Relaxed structures: Re(0001) on W-ended WC(0001) (tungsten carbide structure)

The metal film is strained to fit the substrate, and the learned potential PET-MAD placed it. DFT then relaxed the substrate's upper half and the film's two nearest planes, with the rest of the film rigid.

The substrate's slab alone (36 C and 36 W atoms), relaxed in r2SCAN+rVV10:
72
Lattice="-8.7201 5.0345 0 -8.7201 -5.0345 0 0 0 26.7962" pbc="T T F"
C -7.273 -4.195 5.5
C -11.633 -1.677 5.5
C -8.727 -1.677 5.5
C -5.82 -1.677 5.5
C -2.913 -1.677 5.5
C -13.087 0.84 5.5
C -10.18 0.84 5.5
C -7.273 0.84 5.5
C -4.367 0.84 5.5
C -1.46 0.84 5.5
C -8.727 3.357 5.5
C -5.82 3.357 5.5
W -10.177 -2.516 6.59
W -7.27 -2.516 6.59
W -4.363 -2.516 6.59
W -14.537 0.001 6.59
W -11.63 0.001 6.59
W -8.723 0.001 6.59
W -5.817 0.001 6.59
W -2.91 0.001 6.59
W -0.003 0.001 6.59
W -10.177 2.518 6.59
W -7.27 2.518 6.59
W -4.363 2.518 6.59
C -7.267 -4.196 8.089
C -11.627 -1.678 8.089
C -8.72 -1.678 8.089
C -5.813 -1.678 8.089
C -2.907 -1.678 8.089
C -13.08 0.839 8.089
C -10.173 0.839 8.089
C -7.267 0.839 8.089
C -4.36 0.839 8.089
C -1.453 0.839 8.089
C -8.72 3.356 8.089
C -5.813 3.356 8.089
W -10.175 -2.518 9.46
W -7.268 -2.518 9.46
W -4.361 -2.518 9.46
W -14.535 0 9.46
W -11.628 0 9.46
W -8.721 0 9.46
W -5.815 0 9.46
W -2.908 0 9.46
W -0.001 0 9.46
W -10.175 2.517 9.46
W -7.268 2.517 9.46
W -4.361 2.517 9.46
C -7.268 -4.196 10.905
C -11.628 -1.679 10.905
C -8.722 -1.679 10.905
C -5.815 -1.679 10.905
C -2.908 -1.679 10.905
C -13.082 0.839 10.905
C -10.175 0.839 10.905
C -7.268 0.839 10.905
C -4.361 0.839 10.905
C -1.455 0.839 10.905
C -8.722 3.356 10.905
C -5.815 3.356 10.905
W -10.175 -2.518 12.26
W -7.268 -2.518 12.26
W -4.362 -2.518 12.26
W -14.535 -0.001 12.26
W -11.628 -0.001 12.26
W -8.722 -0.001 12.26
W -5.815 -0.001 12.26
W -2.908 -0.001 12.26
W -0.002 -0.001 12.26
W -10.175 2.517 12.26
W -7.268 2.517 12.26
W -4.362 2.517 12.26

The strained film alone (52 Re atoms), relaxed in r2SCAN+rVV10:
52
Lattice="-8.7201 5.0345 0 -8.7201 -5.0345 0 0 0 26.7962" pbc="T T F"
Re -8.57 -3.215 14.683
Re -11.253 -2.44 14.683
Re -3.875 -2.053 14.683
Re -13.936 -1.666 14.683
Re -6.558 -1.278 14.683
Re -9.241 -0.504 14.683
Re -1.862 -0.117 14.683
Re -11.924 0.271 14.683
Re -4.545 0.658 14.683
Re -14.607 1.045 14.683
Re -7.229 1.433 14.683
Re -9.912 2.207 14.683
Re -7.899 4.143 14.683
Re -10.133 -3.6 16.745
Re -5.438 -2.439 16.745
Re -8.121 -1.664 16.745
Re -10.804 -0.89 16.745
Re -3.425 -0.502 16.745
Re -13.487 -0.115 16.745
Re -6.108 0.272 16.745
Re -16.17 0.66 16.745
Re -8.792 1.047 16.745
Re -11.475 1.821 16.745
Re -4.096 2.209 16.745
Re -6.779 2.983 16.745
Re -9.462 3.758 16.745
Re -8.567 -3.212 19.016
Re -11.25 -2.437 19.016
Re -3.871 -2.05 19.016
Re -13.933 -1.663 19.016
Re -6.555 -1.275 19.016
Re -9.238 -0.501 19.016
Re -1.859 -0.114 19.016
Re -11.921 0.274 19.016
Re -4.542 0.661 19.016
Re -14.604 1.048 19.016
Re -7.225 1.436 19.016
Re -9.908 2.21 19.016
Re -7.896 4.146 19.016
Re -10.132 -3.599 21.241
Re -5.437 -2.437 21.241
Re -8.12 -1.663 21.241
Re -10.803 -0.888 21.241
Re -3.424 -0.501 21.241
Re -13.486 -0.114 21.241
Re -6.107 0.274 21.241
Re -16.169 0.661 21.241
Re -8.791 1.048 21.241
Re -11.474 1.823 21.241
Re -4.095 2.21 21.241
Re -6.778 2.985 21.241
Re -9.461 3.759 21.241
